Relaxed structures from a DFT study of the Σ37 (743)[-111] symmetric tilt grain boundary in bcc W

They can include metastable forms and reference structures, such as a clean host or a free molecule. Learned potentials proposed many of the starting structures, and made any amorphous part.

One form of the boundary (W70), relaxed in r2SCAN:
70
Lattice="2.7444 0 0 -0.9148 15.739 0 0 0 26.1569" pbc="T T T"
W 0.41 14.585 0.094
W 0.409 10.117 0.472
W 0.415 5.651 0.615
W 0.404 1.183 0.985
W -0.501 12.448 1.636
W 2.243 7.998 1.842
W 2.237 3.526 2.021
W 1.331 14.751 2.692
W 1.334 10.333 3.078
W 1.332 5.874 3.191
W 1.304 1.367 3.502
W 0.44 12.644 4.273
W 0.427 8.192 4.435
W 0.407 3.733 4.53
W -0.456 14.927 5.377
W -0.484 10.503 5.712
W 2.237 6.025 5.754
W 2.184 1.572 5.911
W 1.298 3.844 7.024
W 1.341 8.285 7.009
W 1.405 12.811 6.979
W 0.439 1.558 8.245
W 0.423 6.036 8.369
W 0.454 10.527 8.392
W 0.54 14.838 8.747
W 1.436 3.704 9.67
W 1.412 8.176 9.758
W 1.43 12.609 9.916
W 2.307 1.329 10.666
W 2.328 5.846 10.98
W -0.424 10.308 11.089
W -0.411 14.722 11.467
W 0.517 3.497 12.156
W 0.508 7.969 12.329
W 0.51 12.418 12.539
W 1.42 1.154 13.172
W 1.421 5.622 13.551
W 1.415 10.088 13.693
W 1.425 14.556 14.063
W 2.331 3.291 14.715
W -0.413 7.741 14.921
W -0.408 12.213 15.1
W 0.499 0.988 15.77
W 0.495 5.406 16.157
W 0.497 9.865 16.269
W 0.526 14.372 16.58
W 1.389 3.095 17.352
W 1.403 7.547 17.513
W 1.423 12.006 17.608
W 2.286 0.811 18.456
W 2.314 5.236 18.791
W -0.408 9.714 18.833
W -0.354 14.167 18.989
W 0.425 2.928 20.057
W 0.489 7.454 20.088
W 0.531 11.895 20.103
W 1.391 14.181 21.323
W 1.406 9.703 21.448
W 1.375 5.212 21.47
W 1.29 0.901 21.826
W 0.393 12.035 22.748
W 0.418 7.563 22.836
W 0.4 3.13 22.995
W -0.477 14.41 23.745
W -0.499 9.893 24.058
W 2.254 5.431 24.167
W 2.241 1.017 24.545
W 1.312 12.242 25.235
W 1.322 7.77 25.408
W 1.32 3.321 25.617

One form of the boundary (W70), relaxed in r2SCAN:
70
Lattice="2.7444 0 0 -0.9148 15.739 0 0 0 26.138" pbc="T T T"
W 2.004 12.432 0.14
W 1.998 7.985 0.358
W 2.007 3.509 0.545
W 1.084 14.738 1.213
W 1.079 10.318 1.588
W 1.093 5.86 1.704
W 1.072 1.345 2.031
W 0.187 12.619 2.769
W 0.183 8.183 2.948
W 0.185 3.718 3.054
W -0.722 14.853 3.949
W 2.022 6.011 4.258
W 1.967 10.529 4.262
W 1.994 1.542 4.431
W 1.115 8.262 5.533
W 1.101 3.839 5.556
W -0.026 12.812 5.688
W 0.483 1.555 6.752
W 0.236 6.033 6.82
W 0.747 10.524 6.977
W 0.767 14.902 7.298
W 1.728 3.735 8.138
W 1.734 8.187 8.226
W 1.675 12.635 8.426
W 2.509 1.346 9.18
W -0.173 5.859 9.498
W -0.154 10.318 9.608
W -0.183 14.737 9.997
W 0.751 3.511 10.651
W 0.758 7.983 10.833
W 0.745 12.432 11.049
W 1.648 1.17 11.686
W 1.667 5.636 12.061
W 1.661 10.099 12.203
W 1.661 14.571 12.586
W -0.174 3.307 13.209
W -0.169 7.754 13.427
W -0.177 12.23 13.614
W 0.745 1.001 14.282
W 0.751 5.42 14.657
W 0.736 9.879 14.773
W 0.757 14.394 15.1
W 1.642 3.12 15.838
W 1.647 7.556 16.017
W 1.645 12.021 16.123
W 2.552 0.886 17.018
W -0.138 5.21 17.331
W -0.192 9.728 17.327
W -0.164 14.197 17.5
W 0.715 7.477 18.602
W 0.729 11.9 18.625
W 1.855 2.927 18.757
W 1.347 14.184 19.821
W 1.593 9.706 19.889
W 1.083 5.215 20.046
W 1.062 0.837 20.367
W 0.102 12.004 21.207
W 0.095 7.552 21.295
W 0.154 3.104 21.495
W -0.679 14.393 22.249
W 2.003 9.88 22.567
W 1.984 5.421 22.677
W 2.012 1.002 23.066
W 1.079 12.228 23.72
W 1.072 7.756 23.902
W 1.085 3.307 24.118
W 0.182 14.569 24.755
W 0.163 10.103 25.13
W 0.169 5.64 25.272
W 0.169 1.168 25.655

One form of the boundary (W72), relaxed in r2SCAN:
72
Lattice="2.7444 0 0 -0.9148 15.739 0 0 0 26.9345" pbc="T T T"
W 1.204 14.457 0.285
W 1.213 9.981 0.592
W 1.231 5.586 0.828
W 1.234 1.115 1.281
W 0.298 12.302 1.749
W 0.321 7.889 2.022
W 0.329 3.477 2.296
W -0.622 14.662 2.775
W 2.143 10.196 3.226
W 2.161 5.8 3.459
W 2.158 1.325 3.771
W 1.216 12.488 4.358
W 1.251 8.112 4.675
W 1.258 3.685 4.862
W 0.243 14.854 5.227
W 0.349 10.398 5.903
W 0.342 6.002 6.07
W 0.386 1.533 6.258
W -0.571 12.659 7.067
W 2.203 8.282 7.35
W 2.135 3.87 7.419
W 0.964 15.062 7.626
W 1.301 6.1 8.693
W 1.367 10.556 8.656
W 2.499 1.603 8.816
W -0.294 15.018 9.92
W 0.591 3.829 10.068
W 0.468 8.309 10.076
W 0.639 12.575 10.41
W 1.552 1.486 11.282
W 1.549 5.961 11.449
W 1.532 10.353 11.629
W 1.509 14.818 12.287
W 2.452 3.641 12.647
W -0.318 8.07 12.831
W -0.321 12.454 13.152
W 0.625 1.281 13.752
W 0.617 5.758 14.059
W 0.599 10.153 14.295
W 0.596 14.623 14.748
W 1.532 3.436 15.217
W 1.508 7.85 15.489
W 1.5 12.262 15.763
W 2.452 1.077 16.243
W -0.314 5.543 16.694
W -0.331 9.938 16.926
W -0.328 14.414 17.238
W 0.614 3.251 17.826
W 0.578 7.627 18.142
W 0.571 12.054 18.329
W 1.586 0.885 18.694
W 1.48 5.341 19.37
W 1.488 9.737 19.537
W 1.444 14.206 19.725
W 2.401 3.08 20.534
W -0.373 7.457 20.817
W -0.306 11.869 20.887
W 0.866 0.677 21.094
W 0.462 5.183 22.123
W 0.529 9.639 22.161
W -0.669 14.136 22.283
W 2.124 0.721 23.387
W 1.362 7.43 23.544
W 1.238 11.91 23.535
W 1.19 3.164 23.878
W 0.278 14.253 24.749
W 0.281 9.778 24.916
W 0.297 5.386 25.096
W 0.321 0.921 25.754
W -0.622 12.098 26.114
W 2.148 7.669 26.298
W 2.151 3.285 26.619

The cleaved cell (W70), relaxed in r2SCAN:
70
Lattice="2.7444 0 0 -0.9148 15.739 0 0 0 39.1569" pbc="T T F"
W 1.373 3.658 7.012
W 1.38 8.077 7.291
W 1.403 12.593 7.576
W 2.324 1.365 8
W 2.356 5.785 8.267
W -0.379 10.26 8.499
W -0.32 14.761 8.867
W 0.557 3.467 9.419
W 0.572 7.907 9.689
W 0.584 12.407 9.955
W 1.488 1.147 10.482
W 1.474 5.573 10.871
W 1.483 10.038 11.078
W 1.501 14.551 11.444
W 2.374 3.258 12.047
W -0.367 7.684 12.299
W -0.352 12.182 12.5
W 0.55 0.968 13.12
W 0.538 5.359 13.505
W 0.549 9.816 13.648
W 0.581 14.351 13.952
W 1.439 3.059 14.691
W 1.457 7.499 14.873
W 1.486 11.968 14.976
W 2.336 0.784 15.809
W 2.36 5.19 16.143
W -0.35 9.668 16.198
W -0.308 14.131 16.345
W 0.458 2.896 17.43
W 0.545 7.403 17.457
W 0.609 11.863 17.47
W 1.395 14.189 18.665
W 1.39 5.166 18.846
W 1.435 9.656 18.801
W 1.299 0.896 19.214
W 0.322 12.019 20.073
W 0.38 7.516 20.201
W 0.387 3.113 20.396
W -0.502 14.417 21.077
W -0.529 9.86 21.396
W 2.232 5.401 21.574
W 2.227 1.021 21.948
W 1.283 12.234 22.544
W 1.299 7.732 22.783
W 1.311 3.311 23.064
W 0.395 14.611 23.569
W 0.385 10.088 23.947
W 0.4 5.624 24.206
W 0.399 1.202 24.58
W -0.531 12.454 25.061
W 2.215 7.962 25.363
W 2.22 3.519 25.672
W 1.307 14.804 26.11
W 1.3 10.314 26.491
W 1.306 5.844 26.79
W 1.306 1.399 27.157
W 0.407 12.666 27.626
W 0.403 8.19 27.956
W 0.405 3.737 28.279
W -0.505 15.007 28.691
W -0.498 10.54 29.08
W 2.243 6.069 29.4
W 2.225 1.61 29.754
W 1.342 12.887 30.226
W 1.291 8.407 30.545
W 1.278 3.948 30.871
W 0.333 15.234 31.162
W 0.315 10.72 31.476
W 0.308 6.256 31.802
W 0.302 1.808 32.145

The cleaved cell (W70), relaxed in r2SCAN:
70
Lattice="2.7444 0 0 -0.9148 15.739 0 0 0 39.1569" pbc="T T F"
W 2.247 3.862 6.635
W 0.428 1.588 7.621
W 0.437 5.984 7.978
W 0.433 10.467 8.323
W 0.493 15.008 8.642
W 1.39 3.687 9.034
W 1.443 8.142 9.256
W 1.436 12.644 9.571
W 2.325 1.358 10.107
W 2.351 5.813 10.465
W -0.382 10.275 10.714
W -0.388 14.761 11.128
W 0.495 3.485 11.632
W 0.519 7.929 11.872
W 0.525 12.413 12.149
W 1.416 1.159 12.702
W 1.413 5.59 13.08
W 1.416 10.05 13.298
W 1.433 14.564 13.673
W 2.332 3.276 14.228
W -0.418 7.703 14.476
W -0.41 12.195 14.692
W 0.505 0.986 15.314
W 0.496 5.374 15.694
W 0.497 9.829 15.843
W 0.53 14.369 16.161
W 1.386 3.077 16.898
W 1.4 7.513 17.069
W 1.422 11.981 17.178
W 2.28 0.804 18.023
W 2.307 5.208 18.349
W -0.415 9.681 18.402
W -0.358 14.152 18.554
W 0.419 2.907 19.633
W 0.479 7.419 19.655
W 0.529 11.876 19.664
W 1.376 14.184 20.869
W 1.368 5.184 21.048
W 1.402 9.677 21.003
W 1.287 0.904 21.409
W 0.376 12.03 22.288
W 0.41 7.533 22.403
W 0.392 3.126 22.603
W -0.494 14.433 23.285
W -0.507 9.875 23.602
W 2.246 5.417 23.778
W 2.237 1.036 24.154
W 1.299 12.256 24.754
W 1.312 7.746 24.982
W 1.312 3.326 25.262
W 0.394 14.63 25.77
W 0.388 10.106 26.141
W 0.404 5.632 26.396
W 0.401 1.225 26.77
W -0.524 12.475 27.252
W 2.219 7.972 27.542
W 2.248 3.533 27.892
W 1.324 14.833 28.335
W 1.318 10.336 28.711
W 1.333 5.856 29.009
W 1.341 1.43 29.39
W 0.413 12.693 29.819
W 0.393 8.198 30.135
W 0.436 3.761 30.517
W -0.536 15.045 30.915
W -0.553 10.553 31.291
W 2.172 6.074 31.499
W 2.144 1.626 31.797
W 1.226 12.89 32.203
W 1.213 8.375 32.522
